Relaxed structures from a DFT study of randomly placed C atoms on Si sites in NiSi2 (Fm-3m); 12.1 per 100 lattice sites, or 18% of the Si sites

They can include metastable forms, forms that only their symmetry keeps from distorting, and reference structures, such as a clean host or a free molecule. Many lattices were held, and may come from another functional. Learned potentials proposed many of the starting structures, and made any amorphous part.

A periodic cell (25 C, 69 Ni and 113 Si atoms), relaxed in PBEsol with the lattice free:
207
Lattice="5.2983 -8.0534 8.0027 -10.6777 -8.1009 -2.6612 7.7246 -7.8361 -10.3043" pbc="T T T"
Si -1.564 -14.701 -11.595
Ni -3.14 -13.446 -10.569
Ni -0.284 -16.107 -10.273
Ni 2.703 -13.434 -10.288
Ni 4.766 -10.174 -10.331
Ni -1.812 -17.904 -9.399
C 3.474 -8.988 -9.337
C -0.862 -11.575 -9.234
Si 6.56 -9.453 -9.239
Si -1.726 -14.454 -9.021
Si 4.306 -12.156 -8.968
Si 1.331 -11.987 -9.001
Si 0.838 -17.543 -8.866
Si -3.89 -12.1 -8.891
Si 1.06 -14.67 -8.847
Si 3.585 -14.909 -8.681
C -1.464 -16.242 -8.638
Ni 7.603 -11.308 -8.307
Ni 4.875 -8.023 -8.234
Ni -3.375 -16.266 -7.942
Ni -0.361 -13.085 -7.883
Ni 2.787 -10.6 -7.879
Ni -5.439 -13.275 -7.668
Ni -2.214 -11.157 -7.647
Ni 2.158 -16.25 -7.412
Ni 4.844 -13.757 -7.149
C 0.321 -19.744 -7.018
Si -1.301 -16.818 -6.878
Si 6.537 -9.473 -6.923
Si 8.908 -12.137 -6.665
C 3.417 -14.99 -6.632
Si 6.275 -6.715 -6.641
Si 6.479 -12.193 -6.487
Si -6.758 -11.822 -6.48
Si 4.018 -11.763 -6.452
Si -3.732 -9.648 -6.477
Si 3.994 -9.209 -6.48
Si 3.891 -6.492 -6.511
Si -4.036 -14.73 -6.389
Si 1.387 -12.14 -6.449
Si -1.147 -9.434 -6.399
Si 1.471 -9.345 -6.412
Si -3.829 -12.212 -6.262
Si 6.591 -14.683 -6.115
Si -1.09 -14.569 -6.14
Si 3.596 -20.083 -5.977
Si 3.564 -17.441 -5.971
Si -1.203 -12.164 -5.963
Ni 1.439 -19.383 -5.594
Si 0.733 -16.675 -5.646
Ni 3.027 -13.504 -5.49
Ni 4.751 -15.67 -5.224
Ni 5.488 -10.509 -5.167
Ni -2.582 -8.028 -5.226
Ni 2.723 -7.863 -5.066
Ni -5.142 -10.782 -5.016
Ni 0.208 -10.648 -5.044
C 0.094 -15.126 -4.768
Ni -2.682 -13.544 -4.704
Ni 7.872 -13.292 -4.699
C 3.105 -18.776 -4.579
C -6.924 -11.672 -4.611
Si 9.173 -11.233 -4.482
Ni -0.681 -18.147 -4.082
Ni 9.86 -14.98 -4.065
Si 1.339 -13.949 -4.122
Si -8.965 -9.311 -4.144
Si -6.319 -9.036 -4.077
Si -1.29 -6.477 -3.959
Si 3.803 -11.916 -3.905
C 6.105 -8.731 -3.885
Si 1.287 -6.449 -3.861
Si 1.258 -3.796 -3.917
Si 1.753 -17.687 -3.79
Si 6.281 -17.027 -3.774
Si -3.787 -9.365 -3.778
Si -1.163 -9.287 -3.8
Si 4.184 -9.128 -3.813
Si 6.614 -19.967 -3.663
Si 8.879 -17.049 -3.673
Si 6.105 -14.506 -3.701
Si 1.422 -9.22 -3.739
Si -3.851 -6.646 -3.749
Si 3.945 -6.483 -3.71
Si 0.71 -20.064 -3.557
Si -1.445 -15.252 -3.641
Si -1.051 -12.084 -3.569
Ni 7.541 -9.901 -3.605
Si 3.271 -15.247 -3.523
Si 6.283 -11.963 -3.504
Si -4.399 -14.43 -3.428
C 11.838 -14.936 -3.256
Ni -6.171 -12.704 -3.29
Si -3.993 -12.011 -3.277
Si 3.872 -19.98 -3.165
C -2.16 -16.941 -3.15
C 8.753 -13.89 -3.07
Ni -7.469 -10.6 -3.119
C 0.537 -12.841 -2.89
Ni 10.06 -12.567 -2.679
Ni -10.418 -8.383 -2.701
Ni -2.553 -5.086 -2.66
Ni 7.747 -15.502 -2.558
Ni -2.322 -10.645 -2.467
Ni 2.893 -10.41 -2.462
Ni -0.06 -7.743 -2.498
Ni 4.645 -13.446 -2.389
Ni 2.514 -5.111 -2.402
Ni 5.598 -18.504 -2.313
Ni -5.042 -8.004 -2.343
Ni 5.451 -7.879 -2.218
Ni 0.45 -18.429 -1.96
Ni -0.86 -13.858 -1.964
C 6.85 -10.979 -2.031
Ni 2.253 -16.631 -1.858
C 3.298 -12.198 -1.745
Ni -2.769 -15.318 -1.613
C -4.621 -14.713 -1.58
C -3.731 -6.443 -1.639
Si 1.398 -11.994 -1.484
Si 11.601 -14.574 -1.43
Si -9.216 -9.74 -1.375
Si -1.523 -17.323 -1.344
Si -7.242 -12.144 -1.282
Si 8.432 -11.671 -1.343
C -3.767 -11.65 -1.35
Si -6.538 -9.467 -1.295
Si 3.805 -6.626 -1.273
Si -3.989 -4 -1.32
Si -1.304 -19.882 -1.192
Si 0.999 -14.811 -1.183
Si 9.128 -14.234 -1.214
Si -1.256 -9.184 -1.153
Si 1.345 -9.208 -1.234
Si -1.38 -3.798 -1.185
Si 6.874 -17.094 -1.125
Si 3.774 -15.091 -1.098
Si 6.346 -14.361 -1.057
Si -4.023 -9.726 -1.053
Si -6.619 -6.851 -1.112
Si -1.874 -6.741 -1.088
Si 4.048 -17.623 -0.957
Si 6.765 -9.395 -0.99
Si 4.145 -9.273 -0.977
Si 1.156 -6.487 -1.049
Ni 4.872 -11.472 -0.904
Si 1.115 -3.973 -0.914
C 1.783 -18.052 -0.589
C -1.901 -14.049 -0.471
Si -1.959 -12.055 -0.475
Ni -3.916 -13.447 -0.249
Ni 0.425 -16.716 -0.102
Ni 2.534 -13.484 -0.093
Ni 0.052 -10.713 -0.065
Ni -5.6 -11.151 0.103
Ni 2.688 -7.933 0.17
Ni 5.388 -16.055 0.285
Ni 7.882 -13.124 0.289
Ni -0.492 -5.436 0.263
C 5.638 -10.102 0.388
Ni -2.763 -8.434 0.371
C -1.661 -3.715 0.774
C 1.737 -3.431 0.772
Si 3.93 -12.114 1.107
Si 4.156 -6.394 1.182
Si -1.27 -17.196 1.305
Si 1.199 -14.911 1.312
C -2.617 -12.408 1.3
Si 1.265 -12.118 1.279
Si 6.497 -11.594 1.321
Si 3.914 -14.638 1.44
Si -1.612 -14.043 1.403
Si 1.351 -9.388 1.36
Si 6.647 -14.6 1.546
Si -4.284 -9.683 1.5
Si -1.288 -9.703 1.532
Si 1.125 -6.71 1.469
Si -6.94 -12.396 1.557
Si 4.357 -9.266 1.589
Si -1.503 -6.973 1.591
Si -4.189 -14.739 1.707
Si -4.462 -12.263 1.755
Ni 2.808 -10.734 2.438
Ni 5.697 -7.691 2.587
Ni -2.471 -15.778 2.666
Ni 5.279 -13.169 2.669
Ni 0.16 -13.498 2.777
Ni -2.851 -10.982 2.789
Ni 7.946 -10.515 2.828
Ni 2.702 -5.724 2.8
Ni 0.026 -8.253 2.863
Ni -5.675 -13.818 3.191
Si 1.445 -11.967 3.871
Si 1.695 -9.472 3.928
Si -1.279 -12.109 4.016
Si -1.57 -9.489 4.03
Si 4.031 -7.049 4.036
Si 4.042 -11.731 4.082
Si 6.572 -9.213 4.07
Si 1.392 -6.927 4.147
Si -3.912 -14.829 4.235
Si -1.143 -14.675 4.226
C 2.92 -8.35 4.813
Ni 0.086 -10.616 5.216
Ni -2.567 -13.474 5.555
Ni 5.358 -10.54 5.624
Si 3.757 -8.959 6.434

A periodic cell (25 C, 69 Ni and 113 Si atoms), relaxed in PBEsol with the lattice free:
207
Lattice="7.9811 7.9307 -5.8044 -10.3633 7.7966 -2.6906 -0.2456 7.4778 13.471" pbc="T T T"
Si -1.089 14.526 -7.183
Ni -2.438 13.215 -5.974
Si -5.972 12.059 -4.997
C -0.67 9.242 -4.885
C -3.116 11.794 -4.669
Si 6.533 6.642 -4.619
Si 3.918 9.095 -4.595
Si 1.149 8.841 -4.481
Si -1.257 11.446 -4.519
Si 1.348 11.824 -4.49
Si 3.938 11.667 -4.402
Si -1.25 14.424 -4.444
Si 1.332 14.349 -4.292
Si -1.243 16.909 -4.253
Si -5.95 9.286 -4.176
Si 6.606 9.335 -4.211
C -4.124 8.865 -4.03
Si -3.756 13.499 -4.045
Ni -2.236 9.382 -3.844
C -6.279 11.002 -3.51
Ni -4.152 10.837 -3.255
Si 1.025 6.75 -3.21
Ni 2.466 10.298 -3.201
Ni 5.116 7.69 -3.12
Ni -0.179 12.967 -3.02
Ni -2.534 15.655 -2.921
Ni 3.124 6.021 -2.784
Ni -5.068 7.914 -2.474
Ni -7.966 10.694 -2.442
C -3.691 14.083 -2.233
C -2.647 10.296 -2.141
Si 3.887 11.605 -1.865
Si 3.688 8.869 -1.804
Si -1.237 8.979 -1.752
Si 1.322 11.77 -1.789
Si -5.935 11.856 -1.828
Si 1.265 14.528 -1.76
C 4.838 6.067 -1.712
Si 1.189 9.043 -1.746
Si 6.441 8.978 -1.671
Si -1.445 11.633 -1.619
Si -1.818 14.01 -1.56
Si -1.058 16.989 -1.64
C 1.613 6.064 -1.478
Ni -4.597 15.787 -1.529
Si -1.378 4.184 -1.408
Si -3.848 4.045 -1.346
Si -6.448 6.6 -1.282
Ni -0.106 7.047 -1.251
Si -6.601 9.17 -1.258
Si -9.126 9.218 -1.156
C -1.772 6.196 -1.062
Si -3.688 6.671 -1.117
Si -3.813 9.245 -1.109
Ni -3.622 12.363 -1.129
C -3.002 16.951 -1.09
Si 1.097 4.367 -0.967
C 0.378 15.956 -0.888
Ni 2.684 13.101 -0.453
Ni 5.024 10.265 -0.435
Ni 0.067 10.523 -0.432
Ni 2.201 7.493 -0.249
Ni -5.339 10.536 -0.011
Ni -0.032 0.183 0.057
Ni -2.508 2.686 0.067
Ni -5.135 5.289 0.117
Si 4.393 6.392 0.132
Ni -7.821 7.813 0.136
Ni -2.104 7.973 0.155
Ni -0.85 15.041 0.366
Ni -0.878 5.268 0.5
Si 1.385 16.883 0.466
Ni -2.037 17.381 0.59
Si -1.271 19.538 0.624
Si -2.508 13.532 0.71
Si -3.972 16.164 0.72
Si 3.687 8.854 0.783
Si 1.22 14.314 0.929
Si 0.968 8.969 1.037
C -1.002 9.41 0.96
Si 3.781 11.519 0.96
Si 1.302 11.78 0.967
Si 4.09 14.207 1.018
Si -3.727 19.148 0.961
Si -1.334 11.367 1.115
Si 6.59 10.867 1.223
Si -3.872 11.617 1.214
Si -6.718 11.854 1.172
Si -4.012 9.058 1.333
Si -7.074 14.285 1.264
Si 0.827 3.995 1.467
Si 1.069 6.413 1.539
Si -3.7 6.463 1.473
Si -6.583 9.223 1.542
C -1.185 3.514 1.568
C -1.823 6.509 1.613
C -3.829 14.489 1.598
C -0.754 16.492 1.64
Ni 0.075 18.192 1.856
Ni -2.497 20.923 2.017
Ni 2.653 15.603 2.073
Ni -5.252 17.71 2.113
Ni -0.353 13.225 2.218
Ni -0.664 7.894 2.262
Ni -5.214 13.168 2.347
Ni 2.393 10.166 2.359
Ni 5.185 12.586 2.368
Ni -2.14 15.389 2.42
Ni -2.367 4.773 2.558
Ni -2.584 10.228 2.627
Ni -8.269 10.758 2.563
Ni -5.124 7.623 2.715
Ni -0.097 2.708 3.128
Si 3.994 8.631 3.181
Ni 1.56 4.996 3.434
Si -3.84 19.34 3.371
Si -1.191 19.503 3.371
Si 1.195 11.851 3.487
Si -0.906 16.959 3.498
Si 3.754 11.487 3.649
Si 3.714 14.198 3.615
Si -3.757 14.31 3.628
Si 1.104 14.616 3.616
Si -3.799 16.726 3.604
C -1.564 13.93 3.718
Si 1.098 8.868 3.772
Si -6.531 11.643 3.799
Si -3.976 11.695 3.761
Si -1.3 11.767 3.753
Si -6.688 14.256 3.759
Si -6.505 16.755 3.807
Si -0.122 6.474 3.949
Si -9.795 12.12 3.86
Si -3.876 8.921 4.104
Si -1.34 9.07 4.136
Si -3.664 6.301 4.152
C -1.807 5.739 4.437
Si -1.463 3.893 4.646
C 0.468 3.991 4.644
C 0.254 16.059 4.619
Ni -2.44 18.101 4.729
Ni 5.233 15.622 4.79
Ni 2.726 18.312 4.808
Ni 0.159 10.647 5.117
Ni -7.917 12.941 5.146
Ni -2.625 13.018 5.072
Ni -5.165 15.466 5.103
Ni -5.124 10.452 5.229
Ni 2.026 13.18 5.152
Ni -0.584 14.416 5.323
Ni 1.687 7.281 5.41
Ni -2.449 7.691 5.641
Si 1.349 16.879 5.906
Si 3.739 11.488 6.073
Si 3.861 14.22 6.098
Si -1.159 16.634 6.071
Si -3.942 19.368 6.086
Si -1.316 19.458 6.145
Ni -0.501 6.388 6.243
C 1.884 11.168 6.195
Si 6.5 14.28 6.196
Si 3.874 16.847 6.208
Si 1.324 19.455 6.196
Si -3.644 16.764 6.258
Si 1.395 9.272 6.455
Si -6.557 11.668 6.5
Si -1.285 11.821 6.525
C 1.052 14.15 6.538
Si -6.524 14.309 6.543
Si -1.128 9.278 6.633
Si -3.866 11.756 6.569
Si -9.089 14.327 6.569
Si -3.826 14.258 6.597
Si -6.318 17.02 6.611
Si -3.962 9.087 6.675
C 1.164 6.412 7.087
C -2.045 6.331 7.302
Ni 5.135 12.791 7.303
Ni 2.335 15.425 7.31
Ni 1.16 12.374 7.409
Ni -0.017 18.084 7.388
Si -0.605 13.875 7.562
Ni -2.182 15.459 7.682
Ni -4.608 18.08 7.781
Ni -5.274 13.017 7.922
Ni 0.207 8.022 7.986
Ni 2.648 10.412 7.964
Ni -2.544 10.476 7.967
Ni -7.741 15.626 8.046
Si 3.656 13.96 8.657
Si -1.453 6.546 9.068
C 0.106 12.926 9.067
Si -4.039 9.068 9.227
Si -6.607 11.517 9.174
Si -3.759 14.521 9.191
Si -3.987 11.716 9.26
Si -9.221 14.277 9.338
Si -1.319 9.13 9.369
Si -6.543 14.163 9.418
Si 1.372 9.272 9.468
Si -1.356 11.8 9.494
Si 1.723 11.807 9.603
Ni -7.962 12.859 10.632
Ni -2.883 12.998 10.704
Ni -0.046 10.452 10.858
Si -1.438 8.975 12.037
Si 1.169 9.017 12.179

A periodic cell (25 C, 69 Ni and 113 Si atoms), relaxed in PBEsol with the lattice free:
207
Lattice="-2.687 -13.1475 -0.0935 -11.0485 2.6323 -8.0229 5.138 -2.6762 -12.8684" pbc="T T T"
Ni -8.559 -13.152 -20.919
C -7.718 -8.985 -19.925
Si -7.012 -3.946 -19.613
Si -4.509 -1.352 -19.591
Si -7.2 -11.989 -19.505
Ni -8.236 -10.243 -18.382
Ni -6.923 -5.984 -18.43
Ni -5.725 -2.632 -18.161
Ni -5.907 -13.442 -18.1
Ni -5.404 -7.751 -17.834
Si -9.707 -11.785 -17.278
Si -4.252 -4.069 -17.177
Si -7.087 -11.759 -17.022
Si -1.561 -4.192 -17.009
Si -7.279 -4.066 -16.983
Si -7.336 -1.471 -16.983
Si -4.47 -12.029 -16.889
Si -4.39 -9.472 -16.817
Si -1.934 -9.341 -16.761
Si -6.961 -9.118 -16.817
C -6.901 -7.091 -16.772
C -4.339 -1.651 -16.842
Si -1.585 -1.391 -16.819
Si -3.642 -6.864 -16.695
C -1.821 -6.147 -16.681
Ni -5.658 -5.638 -16.27
Ni -5.725 -0.179 -16.004
Ni -2.928 -2.87 -15.805
Ni -5.73 -10.745 -15.475
Ni -8.247 -7.795 -15.491
Ni -0.158 -5.324 -15.486
Ni -3.147 -13.177 -15.364
Ni -8.493 -2.751 -15.436
Ni -3.449 -8.55 -14.968
Si -9.511 -11.814 -14.752
Si -1.921 -6.673 -14.763
Si -4.439 -4.251 -14.686
Si -4.5 -1.625 -14.736
Si -7.155 -4.594 -14.59
Si -9.551 -9.335 -14.468
Si -7.053 -1.285 -14.455
Si -7.069 -12.225 -14.364
Si -4.699 -6.647 -14.402
Si 1.107 -9.273 -14.279
Si -1.624 -14.458 -14.183
Si -1.584 -11.811 -14.198
Si -7.08 -9.44 -14.221
Si -1.322 -9.011 -14.174
Si -9.723 -4.329 -14.234
Si -1.583 -3.978 -14.179
Si -1.855 -1.52 -14.197
Ni 1.14 -11.48 -14.119
Si 1.112 -6.666 -14.104
Si -4.275 -11.761 -13.956
C -4.492 -9.854 -14.028
Si 1.112 -3.99 -13.977
Ni -5.928 -3.004 -13.511
Si -7.265 -6.754 -13.441
Ni -10.311 -7.578 -13.341
Ni -3.082 -5.41 -13.253
Ni -5.441 -8.35 -13.152
Ni -2.809 -10.251 -13.004
Ni -7.826 0.383 -12.963
Ni -0.214 -13.14 -12.9
Ni -8.377 -10.965 -12.891
Ni 2.551 -5.437 -12.792
Ni -0.343 -2.575 -12.765
Ni -3.629 -0.732 -12.809
Ni 0.154 -8.101 -12.487
C -5.002 -12.454 -12.417
C 1.315 -9.765 -12.352
C -10.402 -6.201 -12.101
Si 3.186 -9.73 -12.012
Si -9.747 -9.33 -11.97
Ni -9.491 -4.549 -11.955
Si -7.269 -4.065 -12.023
Si -4.297 -3.853 -12.038
C -4.824 -1.958 -12.034
Si -10.068 -1.761 -12
Si 1.363 -11.754 -11.89
Si -1.583 -6.589 -11.92
Si -6.662 -1.301 -11.876
Si -4.234 -6.801 -11.815
Si 1.136 -14.447 -11.677
C -7.508 -5.924 -11.709
Si -1.589 -14.441 -11.584
Si -1.527 -11.676 -11.629
Si -7.139 -9.201 -11.639
Si -1.496 -0.843 -11.605
Si -6.457 -11.669 -11.549
Si -1.576 -9.16 -11.462
Si 3.798 -3.979 -11.526
C -6.55 0.729 -11.482
Si -4.175 -9.281 -11.401
Si -0.686 -4.327 -11.32
Ni -8.978 -7.315 -11.209
Si 1.385 -6.71 -11.146
Ni -5.716 -5.261 -10.826
Ni -11.402 -10.108 -10.688
Ni -8.308 -2.568 -10.713
Ni -3.307 -2.137 -10.708
Ni 0.216 -10.274 -10.611
Ni -11.231 -5.575 -10.533
Ni -5.027 -0.248 -10.516
Ni -2.772 -7.789 -10.206
C 0.463 -5.348 -10.222
Ni 2.482 -2.659 -10.178
Ni -2.76 -12.867 -10.085
Si -9.838 -11.674 -9.937
Ni -5.767 -10.073 -9.898
C 2.413 -7.672 -9.858
Si -7.302 -6.571 -9.789
Ni -1.58 -5.767 -9.727
Si -4.478 -3.802 -9.596
Si -9.723 -3.995 -9.511
Si -9.981 -8.877 -9.447
Si -4.433 -6.425 -9.377
Si -9.643 -1.271 -9.394
Si -7.001 -1.211 -9.413
Si -6.941 -3.817 -9.335
Si -1.982 -3.595 -9.315
Si -9.699 1.421 -9.337
Si -12.575 -8.852 -9.244
Si -1.173 -11.488 -9.122
Si 1.402 -11.536 -9.086
Si -9.796 -6.519 -9.096
Si -1.445 -1.272 -9.13
Si -7.076 -11.669 -8.998
Si 1.518 -9.008 -8.858
C -1.387 -7.469 -8.865
Si 1.153 -4.214 -8.897
Si 1.263 -1.236 -8.934
Si -4.091 -8.957 -8.788
Si -3.715 -0.858 -8.74
Si -4.154 -11.598 -8.648
Ni 0.422 -6.683 -8.641
C -7.025 -9.436 -8.541
Ni -8.779 -10.363 -8.371
Ni -6.052 -7.813 -8.369
Ni -5.442 -2.275 -8.276
Ni -8.244 -5.208 -8.087
Ni -8.225 0.125 -8.082
Ni -3.412 -4.91 -8.001
Ni -10.928 -2.635 -8.007
Ni 0.106 -13.077 -7.881
C -1.672 -10.437 -7.686
Ni -0.146 -2.667 -7.706
Ni -11.307 -7.572 -7.629
Si -1.17 -8.701 -7.457
Si -1.758 -6.293 -7.358
C 0.64 -8.269 -7.344
Ni -6.117 -12.5 -7.038
Ni -3.462 -10.026 -6.956
C -4.157 -12.282 -6.87
C -7.709 -11.431 -6.866
Si -4.455 -6.65 -6.885
Ni 0.141 -5.052 -6.791
Si -5.135 -3.98 -6.795
Si -9.423 -1.369 -6.764
Si -6.791 -1.218 -6.774
Si -9.837 -9.14 -6.729
C -6.969 -4.49 -6.71
Si -9.642 -3.957 -6.699
Si -6.925 -9.693 -6.645
Si -6.956 -6.489 -6.58
Si -1.87 -3.987 -6.565
Si -1.497 -1.039 -6.576
Si -6.914 1.349 -6.622
Si -9.617 -6.5 -6.547
Si -4.173 -1.578 -6.481
Si 1.436 -1.192 -6.421
Si -0.986 -11.458 -6.299
Si 1.625 -3.567 -6.069
C -5.166 -9.817 -6.048
Ni -2.623 -7.73 -5.767
Ni -2.651 -12.864 -5.57
Ni -7.903 -2.906 -5.648
Ni -8.244 -8.068 -5.45
Ni -5.352 0.059 -5.337
Ni -4.684 -11.459 -5.188
Ni -2.537 -2.389 -5.139
Ni -5.974 -4.967 -4.891
C 0.246 -5.925 -4.841
Si -4.225 -8.955 -4.735
C -2.388 -4.327 -4.685
Si -1.214 -9.104 -4.557
Si -1.596 -6.039 -4.638
Si -4.239 -6.498 -4.223
Si -4.12 -3.926 -4.158
Si -6.743 -11.748 -4.034
Si -6.986 -9.302 -3.997
Si -4.036 -1.246 -3.872
Si -1.161 -1.182 -3.888
Si 1.45 -1.166 -3.919
Si -1.96 -11.69 -3.801
C -3.749 -12.453 -3.746
C -4.249 -9.61 -3.022
Ni -5.529 -7.946 -2.886
Ni -2.293 -9.781 -2.735
Ni -2.71 -5.313 -2.713
Ni 0.098 -2.6 -2.665
Ni -2.715 0.084 -2.53
Si -4.158 -11.196 -2.079
Si -1.236 -6.484 -1.462
Si -1.296 -3.94 -1.433
Si -1.325 -1.322 -1.246
Si -1.637 -8.885 -0.895
